Relaxed crystal structures

TbCoO3 (Pnma), relaxed in r2SCAN:
{"group": "Pnma", "cell": {"a": 5.407, "b": 7.38, "c": 5.147}, "sites": [["Tb", "4c", 0.0677, 0.25, 0.4823], ["Co", "4a", 0, 0, 0], ["O", "4c", 0.4773, 0.25, 0.5931], ["O", "8d", 0.2013, 0.5473, 0.6966]]}
